Relaxed structures: Fm-3m NbN(100) on Fm-3m MgO(100)

8 cells of NbN(100) on 9 of MgO(100), with [010] along [011]; the film is strained by +0.8% and +0.8% in the plane and +0.0% along its normal. The learned potential PET-MAD placed the film on the substrate, for up to three pairs of terminations. DFT then relaxed up to 6 Å on each side of the interface, with the rest of the substrate held and the rest of the film rigid, and the same atoms of each slab alone.

The interface (81 Mg, 48 N, 48 Nb and 81 O atoms), relaxed in r2SCAN+rVV10:
258
Lattice="8.8772 0 0 0 8.8772 0 0 0 44.8" pbc="T T F"
Mg 2.956 0 7.107
Mg 5.915 0 7.107
Mg 8.875 0 7.107
O 1.477 1.479 7.091
O 4.436 1.479 7.091
O 7.396 1.479 7.091
Mg 2.956 2.959 7.107
Mg 5.915 2.959 7.107
Mg 8.875 2.959 7.107
O 1.477 4.438 7.091
O 4.436 4.438 7.091
O 7.396 4.438 7.091
Mg 2.956 5.918 7.107
Mg 5.915 5.918 7.107
Mg 8.875 5.918 7.107
O 1.477 7.397 7.091
O 4.436 7.397 7.091
O 7.396 7.397 7.091
O 2.956 -0.001 9.214
O 5.915 -0.001 9.214
O 8.874 -0.001 9.214
Mg 1.477 1.479 9.195
Mg 4.436 1.479 9.195
Mg 7.395 1.479 9.195
O 2.956 2.958 9.214
O 5.915 2.958 9.214
O 8.874 2.958 9.214
Mg 1.477 4.439 9.195
Mg 4.436 4.439 9.195
Mg 7.395 4.439 9.195
O 2.956 5.918 9.214
O 5.915 5.918 9.214
O 8.874 5.918 9.214
Mg 1.477 7.397 9.195
Mg 4.436 7.397 9.195
Mg 7.395 7.397 9.195
Mg 2.957 0 11.29
Mg 5.916 0 11.29
Mg 8.875 0 11.29
O 1.478 1.479 11.307
O 4.437 1.479 11.307
O 7.396 1.479 11.307
Mg 2.957 2.959 11.29
Mg 5.916 2.959 11.29
Mg 8.875 2.959 11.29
O 1.478 4.438 11.307
O 4.437 4.438 11.307
O 7.396 4.438 11.307
Mg 2.957 5.918 11.29
Mg 5.916 5.918 11.29
Mg 8.875 5.918 11.29
O 1.478 7.397 11.307
O 4.437 7.397 11.307
O 7.396 7.397 11.307
O 0 0 13.389
O 2.959 0 13.389
O 5.918 0 13.389
Mg 1.48 1.48 13.389
Mg 4.439 1.48 13.389
Mg 7.398 1.48 13.389
O 0 2.959 13.389
O 2.959 2.959 13.389
O 5.918 2.959 13.389
Mg 1.48 4.439 13.389
Mg 4.439 4.439 13.389
Mg 7.398 4.439 13.389
O 0 5.918 13.389
O 2.959 5.918 13.389
O 5.918 5.918 13.389
Mg 1.48 7.398 13.389
Mg 4.439 7.398 13.389
Mg 7.398 7.398 13.389
Mg 0 0 15.482
Mg 2.959 0 15.482
Mg 5.918 0 15.482
O 1.48 1.48 15.482
O 4.439 1.48 15.482
O 7.398 1.48 15.482
Mg 0 2.959 15.482
Mg 2.959 2.959 15.482
Mg 5.918 2.959 15.482
O 1.48 4.439 15.482
O 4.439 4.439 15.482
O 7.398 4.439 15.482
Mg 0 5.918 15.482
Mg 2.959 5.918 15.482
Mg 5.918 5.918 15.482
O 1.48 7.398 15.482
O 4.439 7.398 15.482
O 7.398 7.398 15.482
O 0 0 17.574
O 2.959 0 17.574
O 5.918 0 17.574
Mg 1.48 1.48 17.574
Mg 4.439 1.48 17.574
Mg 7.398 1.48 17.574
O 0 2.959 17.574
O 2.959 2.959 17.574
O 5.918 2.959 17.574
Mg 1.48 4.439 17.574
Mg 4.439 4.439 17.574
Mg 7.398 4.439 17.574
O 0 5.918 17.574
O 2.959 5.918 17.574
O 5.918 5.918 17.574
Mg 1.48 7.398 17.574
Mg 4.439 7.398 17.574
Mg 7.398 7.398 17.574
Mg 0 0 19.674
Mg 2.959 0 19.672
Mg 5.919 0 19.673
O 1.481 1.479 19.677
O 4.437 1.479 19.671
O 7.398 1.479 19.676
Mg 0 2.96 19.677
Mg 2.959 2.96 19.675
Mg 5.918 2.96 19.675
O 1.481 4.439 19.677
O 4.437 4.438 19.677
O 7.398 4.439 19.677
Mg 0.001 5.918 19.676
Mg 2.959 5.917 19.675
Mg 5.918 5.917 19.677
O 1.481 7.399 19.671
O 4.437 7.398 19.677
O 7.398 7.398 19.676
O 2.959 0.001 21.782
O 5.911 0.019 21.773
Mg 1.47 1.491 21.789
Mg 4.429 1.47 21.753
Mg 7.417 1.483 21.779
O 5.902 2.944 21.784
O 2.98 2.952 21.781
O 8.872 2.967 21.762
Mg 1.478 4.421 21.785
Mg 7.398 4.438 21.784
Mg 4.44 4.456 21.785
O 0.015 5.933 21.783
O 2.939 5.924 21.78
O 5.923 5.91 21.763
Mg 1.489 7.407 21.755
Mg 4.447 7.386 21.789
Mg 7.379 7.395 21.778
O 0.007 8.858 21.773
O 1.474 1.488 23.843
Mg 5.912 2.947 23.826
Mg 0.006 5.93 23.826
O 4.444 7.389 23.842
Mg 2.959 0 23.879
Mg 5.92 0.01 23.859
O 7.419 1.474 23.873
Mg 2.974 2.955 23.877
O 1.485 4.421 23.891
O 7.397 4.438 23.875
O 4.434 4.457 23.891
Mg 2.944 5.921 23.879
O 7.375 7.404 23.875
Mg 8.875 8.867 23.859
O 4.424 1.452 24.038
Mg 8.868 2.97 23.957
Mg 5.928 5.907 23.954
O 1.495 7.425 24.032
N 8.547 3.296 26.505
N 6.273 5.583 26.509
N 6.32 1.131 26.578
N 4.074 3.29 26.596
N 1.87 5.592 26.592
N 8.499 7.75 26.574
N 1.855 1.085 26.775
Nb 4.22 1.152 26.807
Nb 1.719 7.73 26.809
N 4.088 7.795 26.776
Nb 8.445 1.116 26.875
Nb 1.848 3.45 26.893
Nb 6.367 3.416 26.914
Nb 4.092 5.432 26.892
Nb 8.457 5.464 26.915
Nb 6.376 7.764 26.873
Nb 6.167 1.022 28.838
Nb 8.652 7.858 28.836
Nb 1.735 0.979 28.948
N 3.942 1.212 28.898
N 8.396 1.191 28.919
N 1.791 3.211 28.947
Nb 4.014 3.41 28.872
Nb 8.476 3.395 28.871
Nb 1.929 5.473 28.871
Nb 6.343 5.484 28.873
N 4.151 5.672 28.946
N 2 7.671 28.899
N 6.423 7.688 28.918
Nb 4.208 7.903 28.947
N 6.221 3.234 28.957
N 8.598 5.646 28.957
Nb 4.174 0.995 31.088
Nb 8.636 1.019 31.094
N 1.984 1.245 31.124
N 6.405 1.206 31.06
N 4.228 3.209 31.067
N 8.67 3.23 31.057
Nb 2.022 3.477 31.115
Nb 6.462 3.463 31.124
Nb 3.921 5.406 31.114
Nb 8.358 5.419 31.123
N 1.713 5.674 31.067
N 6.149 5.652 31.058
N 3.959 7.639 31.123
N 8.415 7.676 31.059
Nb 1.769 7.89 31.087
Nb 6.186 7.865 31.094
Nb 1.86 1.11 33.259
N 4.079 1.11 33.259
Nb 6.298 1.11 33.259
N 8.518 1.11 33.259
N 1.86 3.329 33.259
Nb 4.079 3.329 33.259
N 6.298 3.329 33.259
Nb 8.518 3.329 33.259
Nb 1.86 5.548 33.259
N 4.079 5.548 33.259
Nb 6.298 5.548 33.259
N 8.518 5.548 33.259
N 1.86 7.768 33.259
Nb 4.079 7.768 33.259
N 6.298 7.768 33.259
Nb 8.518 7.768 33.259
N 1.867 1.117 35.417
N 6.305 1.117 35.417
N 4.086 3.336 35.417
N 8.525 3.336 35.417
N 1.867 5.555 35.417
N 6.305 5.555 35.417
N 4.086 7.774 35.417
N 8.525 7.774 35.417
Nb 4.086 1.117 35.592
Nb 8.525 1.117 35.592
Nb 1.867 3.336 35.592
Nb 6.306 3.336 35.592
Nb 4.086 5.555 35.592
Nb 8.525 5.555 35.592
Nb 1.867 7.775 35.592
Nb 6.306 7.775 35.592
Nb 1.867 1.114 37.515
Nb 6.306 1.114 37.515
Nb 4.086 3.333 37.515
Nb 8.525 3.333 37.515
Nb 1.867 5.553 37.515
Nb 6.306 5.553 37.515
Nb 4.086 7.772 37.515
Nb 8.525 7.772 37.515
N 4.088 1.115 37.786
N 8.527 1.115 37.786
N 1.869 3.334 37.786
N 6.307 3.334 37.786
N 4.088 5.553 37.786
N 8.527 5.553 37.786
N 1.869 7.773 37.786
N 6.307 7.773 37.786

The strained slab of Fm-3m NbN(100) alone (48 N and 48 Nb atoms), relaxed in r2SCAN+rVV10:
96
Lattice="8.8772 0 0 0 8.8772 0 0 0 25.6" pbc="T T F"
N 1.872 1.086 7.188
N 6.31 1.085 7.181
N 4.109 3.322 7.182
N 8.547 3.322 7.182
N 1.89 5.522 7.174
N 6.327 5.522 7.18
N 4.09 7.762 7.181
N 8.529 7.762 7.18
Nb 4.078 1.127 7.487
Nb 8.511 1.127 7.488
Nb 1.911 3.283 7.487
Nb 6.349 3.281 7.487
Nb 4.127 5.567 7.486
Nb 8.569 5.567 7.486
Nb 1.856 7.713 7.487
Nb 6.296 7.715 7.487
N 4.22 0.99 9.525
N 8.659 0.991 9.525
Nb 1.987 1.194 9.49
Nb 6.424 1.193 9.486
Nb 3.981 3.216 9.481
Nb 8.42 3.217 9.481
N 1.747 3.417 9.526
N 6.185 3.417 9.526
N 3.97 5.428 9.527
N 8.409 5.429 9.527
Nb 1.767 5.629 9.477
Nb 6.205 5.63 9.48
Nb 4.202 7.653 9.487
Nb 8.64 7.654 9.486
N 1.998 7.857 9.526
N 6.437 7.857 9.525
N 1.747 0.986 11.668
N 6.186 0.986 11.666
Nb 3.966 1.214 11.692
Nb 8.405 1.215 11.693
Nb 2.012 3.2 11.697
Nb 6.451 3.2 11.697
N 4.232 3.422 11.663
N 8.671 3.424 11.664
N 2.014 5.425 11.661
N 6.453 5.425 11.663
Nb 4.234 5.649 11.699
Nb 8.673 5.65 11.699
Nb 1.743 7.631 11.693
Nb 6.183 7.632 11.693
N 3.965 7.861 11.666
N 8.403 7.862 11.665
Nb 1.868 1.093 13.848
N 4.088 1.093 13.848
Nb 6.307 1.093 13.848
N 8.526 1.093 13.848
N 1.868 3.312 13.848
Nb 4.088 3.312 13.848
N 6.307 3.312 13.848
Nb 8.526 3.312 13.848
Nb 1.868 5.531 13.848
N 4.088 5.531 13.848
Nb 6.307 5.531 13.848
N 8.526 5.531 13.848
N 1.868 7.751 13.848
Nb 4.088 7.751 13.848
N 6.307 7.751 13.848
Nb 8.526 7.751 13.848
N 1.876 1.099 16.007
N 6.314 1.099 16.007
N 4.095 3.319 16.007
N 8.534 3.319 16.007
N 1.876 5.538 16.007
N 6.314 5.538 16.007
N 4.095 7.757 16.007
N 8.534 7.757 16.007
Nb 4.095 1.099 16.181
Nb 8.534 1.099 16.181
Nb 1.876 3.319 16.181
Nb 6.314 3.319 16.181
Nb 4.095 5.538 16.181
Nb 8.534 5.538 16.181
Nb 1.876 7.758 16.181
Nb 6.314 7.758 16.181
Nb 1.876 1.097 18.105
Nb 6.314 1.097 18.105
Nb 4.095 3.316 18.105
Nb 8.534 3.316 18.105
Nb 1.876 5.535 18.105
Nb 6.314 5.535 18.105
Nb 4.095 7.755 18.105
Nb 8.534 7.755 18.105
N 4.097 1.098 18.376
N 8.535 1.098 18.376
N 1.877 3.317 18.376
N 6.316 3.317 18.376
N 4.097 5.536 18.376
N 8.535 5.536 18.376
N 1.877 7.755 18.376
N 6.316 7.755 18.376
